Relaxed structures: R3m GeTe(11-20) on P3121 BaZnO2(10-10)

3 cells of GeTe(11-20) on 2 of BaZnO2(10-10), with [2-201] along [1-210]; the film is strained by +4.3% and −3.2% in the plane and −1.6% along its normal. The learned potential PET-MAD placed the film on the substrate, for up to three pairs of terminations. DFT then relaxed up to 6 Å on each side of the interface, with the rest of the substrate held and the rest of the film rigid, and the same atoms of each slab alone.

The interface (24 Ba, 33 Ge, 48 O, 33 Te and 24 Zn atoms), relaxed in r2SCAN+rVV10:
162
Lattice="5.8628 0 0 0 13.4023 0 0 0 56" pbc="T T F"
Ba 0.861 4.152 7.087
O 4.23 4.737 7.126
Ba 0.861 10.853 7.087
O 4.23 11.438 7.126
O 5.412 1.936 7.786
O 5.412 8.637 7.786
Zn 1.092 1.004 8.056
Zn 1.092 7.705 8.056
Zn 4.059 3.288 8.36
Zn 4.059 9.989 8.36
O 2.418 2.29 8.544
O 2.418 8.991 8.544
Ba 3.96 6.571 8.754
Ba 3.96 13.272 8.754
O 1.3 6.035 8.866
O 1.3 12.736 8.866
O 4.948 4.135 10.001
O 4.948 10.836 10.001
Zn 0.445 5.524 10.555
Zn 0.445 12.225 10.555
Ba 0.842 2.341 10.693
Ba 0.842 9.042 10.693
O 5.129 0.277 11.247
O 5.129 6.978 11.247
O 1.328 4.746 12.101
O 1.328 11.447 12.101
Ba 3.945 4.467 12.343
Ba 3.945 11.169 12.343
Zn 4.147 1.117 12.692
O 2.423 1.955 12.733
Zn 4.147 7.818 12.692
O 2.423 8.656 12.733
O 5.354 2.512 13.519
O 5.354 9.213 13.519
Zn 1.215 3.351 13.56
Zn 1.215 10.052 13.56
Ba 1.014 0 13.909
Ba 1.014 6.701 13.909
O 4.259 6.423 14.151
O 4.259 13.124 14.151
O 2.112 4.189 15.032
O 2.112 10.89 15.032
Ba 3.836 2.234 15.665
Zn 3.432 5.584 15.665
Ba 3.836 8.935 15.665
Zn 3.432 12.286 15.665
O 2.112 0.278 16.297
O 2.112 6.979 16.297
O 4.259 4.746 17.178
O 4.259 11.447 17.178
Ba 1.014 4.467 17.42
Ba 1.014 11.169 17.42
Zn 1.215 1.117 17.769
O 5.354 1.955 17.81
Zn 1.215 7.818 17.769
O 5.354 8.656 17.81
O 2.423 2.512 18.596
Zn 4.147 3.351 18.637
O 2.423 9.213 18.596
Zn 4.147 10.052 18.637
Ba 3.945 0 18.986
Ba 3.945 6.701 18.986
O 1.328 6.423 19.228
O 1.328 13.124 19.228
O 5.044 4.189 20.109
O 5.044 10.89 20.109
Ba 0.904 2.234 20.742
Zn 0.501 5.584 20.742
Ba 0.904 8.935 20.742
Zn 0.501 12.286 20.742
O 5.042 0.296 21.369
O 5.066 6.973 21.405
O 1.308 4.717 22.241
O 1.279 11.47 22.291
Ba 3.929 4.518 22.528
Ba 3.941 11.179 22.505
Zn 4.151 1.158 22.802
Zn 4.148 7.857 22.837
O 2.412 8.623 22.815
O 2.387 1.903 22.991
O 5.33 2.544 23.707
Zn 1.187 3.369 23.722
O 5.397 9.227 23.687
Zn 1.276 10.016 23.722
Ba 0.97 6.688 24.04
Ba 0.977 13.313 24.148
O 4.22 6.521 24.321
O 4.251 13.212 24.305
O 2.337 4.251 25.015
O 2.517 10.798 24.951
Ba 3.585 2.133 25.672
Zn 3.365 5.65 25.811
Zn 3.571 12.202 25.763
Ba 3.967 8.923 25.854
O 2.047 7.21 26.384
O 2.135 13.355 26.605
Ge 1.936 12.081 27.912
Te 4.848 6.161 27.975
Te 5.028 11.574 27.954
Ge 1.871 6.765 28.125
Te 5.207 2.338 28.534
Ge 1.982 2.469 28.709
Te 2.043 9.096 30.079
Ge 4.86 9.442 30.153
Te 2.14 0.221 30.336
Ge 4.882 4.662 30.308
Ge 4.939 0.351 30.37
Te 2.075 4.469 30.497
Ge 1.983 7.28 32.22
Te 5.001 6.864 32.301
Te 5.011 11.253 32.285
Te 5.019 2.325 32.429
Ge 2.011 2.611 32.505
Ge 1.965 11.548 32.458
Te 2.087 0.138 34.428
Ge 4.92 0.477 34.426
Te 2.087 4.605 34.428
Ge 4.92 4.945 34.426
Te 2.087 9.073 34.428
Ge 4.92 9.412 34.426
Te 5.018 2.371 36.483
Ge 1.989 2.711 36.482
Te 5.018 6.839 36.483
Ge 1.989 7.179 36.482
Te 5.018 11.306 36.483
Ge 1.989 11.646 36.482
Te 2.087 0.138 38.539
Ge 4.92 0.477 38.538
Te 2.087 4.605 38.539
Ge 4.92 4.945 38.538
Te 2.087 9.073 38.539
Ge 4.92 9.412 38.538
Te 5.018 2.371 40.595
Ge 1.989 2.711 40.593
Te 5.018 6.839 40.595
Ge 1.989 7.179 40.593
Te 5.018 11.306 40.595
Ge 1.989 11.646 40.593
Ge 4.92 0.477 42.649
Ge 4.92 4.945 42.649
Ge 4.92 9.412 42.649
Te 2.087 0.138 42.651
Te 2.087 4.605 42.651
Te 2.087 9.073 42.651
Ge 1.906 2.627 44.605
Ge 1.906 7.094 44.605
Ge 1.906 11.562 44.605
Te 5.019 2.327 44.718
Te 5.019 6.795 44.718
Te 5.019 11.262 44.718
Te 2.111 0.069 46.777
Te 2.111 4.536 46.777
Te 2.111 9.004 46.777
Ge 4.969 0.293 47.024
Ge 4.969 4.761 47.024
Ge 4.969 9.228 47.024
Ge 1.885 2.366 48.528
Ge 1.885 6.834 48.528
Ge 1.885 11.301 48.528
Te 5.082 2.337 48.894
Te 5.082 6.804 48.894
Te 5.082 11.271 48.894

The strained slab of R3m GeTe(11-20) alone (33 Ge and 33 Te atoms), relaxed in r2SCAN+rVV10:
66
Lattice="5.8628 0 0 0 13.4023 0 0 0 34.56" pbc="T T F"
Te 5.024 2.332 6.94
Te 5.026 6.798 6.939
Te 5.026 11.265 6.94
Ge 1.794 2.325 7.269
Ge 1.796 6.791 7.27
Ge 1.796 11.259 7.27
Ge 4.907 0.29 8.811
Ge 4.905 4.757 8.811
Ge 4.908 9.223 8.811
Te 2.049 0.042 9.012
Te 2.048 4.508 9.013
Te 2.051 8.975 9.013
Te 4.973 2.308 11.069
Te 4.973 6.776 11.069
Te 4.976 11.243 11.069
Ge 1.853 2.625 11.213
Ge 1.853 7.092 11.213
Ge 1.856 11.56 11.213
Te 2.036 0.13 13.16
Ge 4.87 0.47 13.158
Te 2.036 4.598 13.16
Ge 4.87 4.937 13.158
Te 2.036 9.065 13.16
Ge 4.87 9.405 13.158
Te 4.968 2.364 15.215
Ge 1.938 2.704 15.214
Te 4.968 6.831 15.215
Ge 1.938 7.171 15.214
Te 4.968 11.299 15.215
Ge 1.938 11.639 15.214
Te 2.036 0.13 17.271
Ge 4.87 0.47 17.27
Te 2.036 4.598 17.271
Ge 4.87 4.937 17.27
Te 2.036 9.065 17.271
Ge 4.87 9.405 17.27
Te 4.968 2.364 19.327
Ge 1.938 2.704 19.325
Te 4.968 6.831 19.327
Ge 1.938 7.171 19.325
Te 4.968 11.299 19.327
Ge 1.938 11.639 19.325
Te 2.036 0.13 21.383
Ge 4.87 0.47 21.381
Te 2.036 4.598 21.383
Ge 4.87 4.937 21.381
Te 2.036 9.065 21.383
Ge 4.87 9.405 21.381
Ge 1.856 2.619 23.337
Ge 1.856 7.087 23.337
Ge 1.856 11.554 23.337
Te 4.969 2.32 23.45
Te 4.969 6.787 23.45
Te 4.969 11.255 23.45
Te 2.061 0.061 25.509
Te 2.061 4.529 25.509
Te 2.061 8.996 25.509
Ge 4.919 0.286 25.756
Ge 4.919 4.753 25.756
Ge 4.919 9.22 25.756
Ge 1.835 2.359 27.259
Ge 1.835 6.826 27.259
Ge 1.835 11.294 27.259
Te 5.032 2.329 27.626
Te 5.032 6.796 27.626
Te 5.032 11.264 27.626

The interface (24 Ba, 33 Ge, 48 O, 33 Te and 24 Zn atoms), relaxed in r2SCAN+rVV10:
162
Lattice="5.8628 0 0 0 13.4023 0 0 0 56" pbc="T T F"
Ba 0.974 6.277 6.826
Ba 0.974 12.978 6.826
O 4.53 0.009 7.309
O 4.53 6.71 7.309
O 2.1 4.282 7.81
O 2.1 10.984 7.81
Zn 3.482 5.579 8.41
Zn 3.482 12.28 8.41
Ba 3.741 2.219 8.452
Ba 3.741 8.92 8.452
O 2.033 0.324 9.028
O 2.033 7.025 9.028
O 4.239 4.763 9.992
O 4.239 11.465 9.992
Ba 1.034 4.463 10.209
Ba 1.034 11.164 10.209
Zn 1.183 1.115 10.549
Zn 1.183 7.816 10.549
O 5.344 1.979 10.573
O 5.344 8.681 10.573
O 2.438 2.486 11.346
O 2.438 9.187 11.346
Zn 4.152 3.363 11.408
Zn 4.152 10.064 11.408
Ba 3.942 0.011 11.769
Ba 3.942 6.713 11.769
O 1.313 6.441 12.018
O 1.313 13.142 12.018
O 5.044 4.189 12.891
O 5.044 10.89 12.891
Ba 0.904 2.234 13.524
Zn 0.501 5.584 13.524
Ba 0.904 8.935 13.524
Zn 0.501 12.286 13.524
O 5.044 0.278 14.156
O 5.044 6.979 14.156
O 1.328 4.746 15.037
O 1.328 11.447 15.037
Ba 3.945 4.467 15.279
Ba 3.945 11.169 15.279
Zn 4.147 1.117 15.628
Zn 4.147 7.818 15.628
O 2.423 1.955 15.669
O 2.423 8.656 15.669
O 5.354 2.512 16.455
Zn 1.215 3.351 16.496
O 5.354 9.213 16.455
Zn 1.215 10.052 16.496
Ba 1.014 0 16.845
Ba 1.014 6.701 16.845
O 4.259 6.423 17.087
O 4.259 13.124 17.087
O 2.112 4.189 17.969
O 2.112 10.89 17.969
Ba 3.836 2.234 18.601
Zn 3.432 5.584 18.601
Ba 3.836 8.935 18.601
Zn 3.432 12.286 18.601
O 2.112 0.278 19.233
O 2.112 6.979 19.233
O 4.259 4.746 20.114
O 4.259 11.447 20.114
Ba 1.014 4.467 20.357
Ba 1.014 11.169 20.357
Zn 1.215 1.117 20.706
O 5.354 1.955 20.746
Zn 1.215 7.818 20.706
O 5.354 8.656 20.746
O 2.44 9.214 21.445
O 2.433 2.502 21.506
Zn 4.149 3.351 21.585
Zn 4.144 10.068 21.579
Ba 3.953 0.004 21.938
Ba 3.966 6.68 21.922
O 1.342 6.444 22.182
O 1.292 13.129 22.211
O 5.061 4.245 23.001
O 4.969 10.936 23.074
Ba 0.907 8.958 23.521
Ba 0.956 2.227 23.671
Zn 0.616 5.607 23.716
Zn 0.508 12.3 23.765
O 4.981 0.218 24.419
O 5.071 6.953 24.359
O 1.334 11.281 25.137
O 1.085 4.541 25.182
O 2.842 2.407 25.443
Ba 4.194 4.602 25.449
O 2.62 8.808 25.353
Ba 3.908 11.367 25.45
Zn 4.261 8.059 25.585
Zn 4.25 1.259 25.807
Zn 1.375 9.833 26.416
Zn 1.53 3.279 26.591
O 5.355 9.304 26.693
O 5.721 2.235 26.857
Te 2.834 0.396 28.181
Ge 5.779 1.007 28.25
Te 2.447 4.856 28.55
Ge 5.234 9.276 28.566
Ge 5.575 5.002 28.844
Te 2.509 9.513 28.76
Ge 2.716 12.037 30.318
Te 5.537 2.76 30.527
Te 5.54 11.73 30.523
Ge 2.637 2.958 30.597
Te 5.456 6.993 30.668
Ge 2.415 7.448 30.705
Ge 5.495 9.883 32.547
Te 2.599 0.518 32.636
Te 2.585 4.912 32.626
Ge 5.404 0.705 32.687
Te 2.523 9.407 32.657
Ge 5.433 5.194 32.798
Te 5.506 2.735 34.708
Ge 2.477 3.075 34.706
Te 5.506 7.202 34.708
Ge 2.477 7.542 34.706
Te 5.506 11.67 34.708
Ge 2.477 12.009 34.706
Te 2.575 0.501 36.764
Ge 5.409 0.841 36.762
Te 2.575 4.969 36.764
Ge 5.409 5.308 36.762
Te 2.575 9.436 36.764
Ge 5.409 9.776 36.762
Te 5.506 2.735 38.819
Ge 2.477 3.075 38.818
Te 5.506 7.202 38.819
Ge 2.477 7.542 38.818
Te 5.506 11.67 38.819
Ge 2.477 12.009 38.818
Te 2.575 0.501 40.875
Ge 5.409 0.841 40.873
Te 2.575 4.969 40.875
Ge 5.409 5.308 40.873
Te 2.575 9.436 40.875
Ge 5.409 9.776 40.873
Te 5.506 2.735 42.931
Ge 2.477 3.075 42.929
Te 5.506 7.202 42.931
Ge 2.477 7.542 42.929
Te 5.506 11.67 42.931
Ge 2.477 12.009 42.929
Ge 5.326 0.756 44.885
Ge 5.326 5.224 44.885
Ge 5.326 9.691 44.885
Te 2.576 0.457 44.998
Te 2.576 4.924 44.998
Te 2.576 9.392 44.998
Te 5.531 2.666 47.057
Te 5.531 7.133 47.057
Te 5.531 11.601 47.057
Ge 2.526 2.89 47.304
Ge 2.526 7.358 47.304
Ge 2.526 11.825 47.304
Ge 5.305 0.496 48.808
Ge 5.305 4.964 48.808
Ge 5.305 9.431 48.808
Te 2.639 0.466 49.174
Te 2.639 4.934 49.174
Te 2.639 9.401 49.174

The interface (24 Ba, 33 Ge, 48 O, 33 Te and 24 Zn atoms), relaxed in r2SCAN+rVV10:
162
Lattice="5.8628 0 0 0 13.4023 0 0 0 57.6" pbc="T T F"
O 5.218 1.656 7.149
O 5.218 8.357 7.149
Zn 1.134 1.402 7.424
Zn 1.134 8.104 7.424
O 2.515 2.436 8.126
Zn 4.291 2.989 8.08
O 2.515 9.137 8.126
Zn 4.291 9.69 8.08
Ba 3.896 6.457 8.246
Ba 3.896 13.158 8.246
O 1.398 6.549 8.639
O 1.398 13.25 8.639
O 4.978 4.204 9.338
O 4.978 10.905 9.338
Zn 0.502 5.571 9.978
Zn 0.502 12.272 9.978
Ba 0.913 2.254 10.185
Ba 0.913 8.955 10.185
O 4.96 0.233 10.668
O 4.96 6.934 10.668
O 1.249 4.733 11.564
O 1.249 11.434 11.564
Ba 3.94 4.493 11.79
Ba 3.94 11.194 11.79
Zn 4.146 1.11 12.163
O 2.423 1.955 12.226
Zn 4.146 7.811 12.163
O 2.423 8.656 12.226
O 5.354 2.512 13.013
O 5.354 9.213 13.013
Zn 1.215 3.351 13.053
Zn 1.215 10.052 13.053
Ba 1.014 0 13.402
Ba 1.014 6.701 13.402
O 4.259 6.423 13.645
O 4.259 13.124 13.645
O 2.112 4.189 14.526
O 2.112 10.89 14.526
Ba 3.836 2.234 15.158
Zn 3.432 5.584 15.158
Ba 3.836 8.935 15.158
Zn 3.432 12.286 15.158
O 2.112 0.278 15.79
O 2.112 6.979 15.79
O 4.259 4.746 16.671
O 4.259 11.447 16.671
Ba 1.014 4.467 16.914
Ba 1.014 11.169 16.914
Zn 1.215 1.117 17.263
O 5.354 1.955 17.304
Zn 1.215 7.818 17.263
O 5.354 8.656 17.304
O 2.423 2.512 18.09
Zn 4.147 3.351 18.131
O 2.423 9.213 18.09
Zn 4.147 10.052 18.131
Ba 3.945 0 18.48
Ba 3.945 6.701 18.48
O 1.328 6.423 18.722
O 1.328 13.124 18.722
O 5.044 4.189 19.603
O 5.044 10.89 19.603
Ba 0.904 2.234 20.235
Zn 0.501 5.584 20.235
Ba 0.904 8.935 20.235
Zn 0.501 12.286 20.235
O 5.044 0.278 20.868
O 5.044 6.979 20.868
O 1.284 4.654 21.731
O 1.301 11.405 21.741
Ba 3.932 4.393 22.004
Ba 3.932 11.109 21.964
Zn 4.103 7.791 22.311
Zn 4.157 1.071 22.404
O 2.451 1.945 22.387
O 2.4 8.675 22.423
O 5.337 2.43 23.245
O 5.29 9.189 23.198
Zn 1.141 10.033 23.214
Zn 1.179 3.311 23.266
Ba 1.026 0.041 23.442
Ba 0.953 6.634 23.491
O 4.173 6.387 23.698
O 4.349 12.971 23.823
O 2.036 4.104 24.763
O 2.008 10.812 24.752
Zn 3.322 12.258 25.233
Zn 3.419 5.545 25.286
Ba 3.638 8.756 25.263
Ba 3.748 2.311 25.503
O 2.056 0.188 25.848
O 2.051 6.921 25.762
O 4.546 4.555 26.422
O 4.04 11.07 26.815
Ba 0.821 11.763 26.808
Ba 0.921 5.128 27.108
Ge 3.925 10.501 28.501
Te 2.524 7.777 29.442
Ge 5.191 8.414 29.398
Te 2.532 2.996 29.468
Ge 5.16 3.161 29.818
Te 2.449 12.119 29.81
Ge 2.51 5.753 31.444
Te 5.444 0.965 31.483
Te 5.349 5.343 31.519
Ge 2.325 1.335 31.627
Te 5.359 9.858 31.693
Ge 2.323 10.091 31.695
Ge 5.33 3.487 33.636
Te 2.46 7.57 33.626
Te 2.417 3.238 33.666
Ge 5.322 7.911 33.72
Te 2.453 12.117 33.683
Ge 5.246 12.53 33.66
Te 5.385 0.954 35.715
Ge 2.355 1.293 35.713
Te 5.385 5.421 35.715
Ge 2.355 5.761 35.713
Te 5.385 9.889 35.715
Ge 2.355 10.228 35.713
Te 2.453 3.188 37.77
Ge 5.287 3.527 37.769
Te 2.453 7.655 37.77
Ge 5.287 7.995 37.769
Te 2.453 12.122 37.77
Ge 5.287 12.462 37.769
Te 5.385 0.954 39.826
Ge 2.355 1.293 39.825
Te 5.385 5.421 39.826
Ge 2.355 5.761 39.825
Te 5.385 9.889 39.826
Ge 2.355 10.228 39.825
Te 2.453 3.188 41.882
Ge 5.287 3.527 41.88
Te 2.453 7.655 41.882
Ge 5.287 7.995 41.88
Te 2.453 12.122 41.882
Ge 5.287 12.462 41.88
Te 5.385 0.954 43.938
Ge 2.355 1.293 43.936
Te 5.385 5.421 43.938
Ge 2.355 5.761 43.936
Te 5.385 9.889 43.938
Ge 2.355 10.228 43.936
Ge 5.204 3.443 45.892
Ge 5.204 7.91 45.892
Ge 5.204 12.378 45.892
Te 2.455 3.143 46.005
Te 2.455 7.611 46.005
Te 2.455 12.078 46.005
Te 5.409 0.885 48.064
Te 5.409 5.352 48.064
Te 5.409 9.82 48.064
Ge 2.404 1.109 48.311
Ge 2.404 5.577 48.311
Ge 2.404 10.044 48.311
Ge 5.183 3.182 49.815
Ge 5.183 7.65 49.815
Ge 5.183 12.117 49.815
Te 2.518 3.153 50.181
Te 2.518 7.62 50.181
Te 2.518 12.088 50.181
